Relaxed surfaces of BaWN2O (Pna21)

Miller indices refer to the conventional cell with roughly a = 5.7 Å, b = 5.7 Å, c = 8.9 Å. A slab's termination, or an adsorbate's site, needn't be the most stable one. Unless it was free, the lattice is the bulk crystal's, which may come from another functional.

A (001) slab (8 Ba, 16 N, 8 O and 8 W atoms), relaxed in r2SCAN with the first 24 atoms held:
40
Lattice="5.5985 0 0 0 5.614 0 0 0 34.1099" pbc="T T F"
O 1.513 4.175 12.354
O 4.312 4.246 12.354
N 1.456 1.397 12.519
N 4.255 1.41 12.519
W 2.741 0.074 12.801
W 5.54 2.733 12.801
N 5.574 2.865 14.557
N 2.775 5.556 14.557
Ba 5.554 0.025 15.045
Ba 2.754 2.782 15.045
O 1.286 1.368 16.973
O 4.085 1.439 16.973
N 1.343 4.204 17.137
N 4.142 4.217 17.137
W 0.058 2.881 17.419
W 2.857 5.54 17.419
N 2.823 0.058 19.176
N 0.024 2.749 19.176
Ba 2.844 2.832 19.664
Ba 0.045 5.589 19.664
O 1.513 4.175 21.591
O 4.312 4.246 21.591
N 1.456 1.397 21.756
N 4.255 1.41 21.756
N 1.452 4.207 7.69
N 4.252 4.214 7.69
W 0.05 3.053 8.002
W 2.849 5.368 8.002
N 2.848 0.146 9.722
N 0.049 2.661 9.722
Ba 2.846 2.837 10.444
Ba 0.047 5.584 10.444
W 2.837 0.042 22.104
W 0.037 2.765 22.104
N 0.04 2.911 23.828
N 2.839 5.51 23.828
Ba 0.036 0.033 24.831
Ba 2.836 2.774 24.831
O 1.437 1.403 26.264
O 4.236 1.404 26.264

A (013) slab (16 Ba, 32 N, 16 O and 16 W atoms), relaxed in r2SCAN with the first 40 atoms held:
80
Lattice="5.5985 0 0 0 19.2086 0 0 0 27.9003" pbc="T T F"
W 2.741 7.631 11.718
W 0.058 17.236 11.718
N 5.574 4.312 11.901
N 2.823 13.916 11.901
N 1.456 8.928 12.108
N 4.255 8.938 12.113
N 1.343 18.532 12.108
N 4.142 18.543 12.113
Ba 2.754 4.004 12.289
Ba 0.045 13.609 12.289
W 2.857 0.359 12.997
W 5.54 9.963 12.997
N 2.775 6.671 13.195
N 0.024 16.275 13.195
O 1.286 1.838 13.299
O 4.085 1.9 13.333
O 1.513 11.442 13.299
O 4.312 11.504 13.333
Ba 5.554 6.51 13.663
Ba 2.844 16.114 13.663
W 0.058 2.949 14.418
W 2.741 12.554 14.418
N 5.574 9.234 14.601
N 2.823 18.839 14.601
N 1.343 4.246 14.807
N 4.142 4.256 14.813
N 1.456 13.85 14.807
N 4.255 13.861 14.813
Ba 2.754 8.927 14.988
Ba 0.045 18.531 14.988
W 2.857 5.281 15.697
W 5.54 14.886 15.697
N 0.024 1.989 15.895
N 2.775 11.593 15.895
O 1.286 6.76 15.999
O 4.085 6.822 16.033
O 1.513 16.365 15.999
O 4.312 16.426 16.033
Ba 2.844 1.828 16.362
Ba 5.554 11.432 16.362
O 2.705 1.62 7.823
O 0.094 11.224 7.823
W 2.728 2.784 9.181
W 0.071 12.388 9.181
N 1.34 3.992 9.418
N 1.46 13.596 9.418
N 4.233 3.902 9.504
N 4.165 13.507 9.504
Ba 0.113 8.722 9.613
Ba 2.687 18.326 9.613
W 5.513 4.989 10.269
W 2.885 14.594 10.269
O 4.481 6.644 10.535
O 1.669 6.684 10.455
O 3.917 16.249 10.535
O 1.13 16.288 10.455
N 2.711 1.656 10.608
N 0.089 11.261 10.608
Ba 5.539 1.64 11.082
Ba 2.858 11.244 11.082
W 0.072 7.854 17.2
W 2.727 17.458 17.2
N 2.821 4.558 17.307
N 5.576 14.163 17.307
N 4.236 9.156 17.427
N 4.162 18.76 17.427
N 1.365 9.182 17.509
N 1.435 18.786 17.509
Ba 0.042 4.279 17.597
Ba 2.758 13.883 17.597
W 5.525 0.31 18.49
W 2.873 9.914 18.49
N 0.051 6.818 18.624
N 2.748 16.422 18.624
O 5.385 2.117 18.79
O 3.012 11.721 18.79
Ba 2.889 6.701 19.327
Ba 5.508 16.305 19.327
N 2.881 9.066 20.005
N 5.517 18.67 20.005
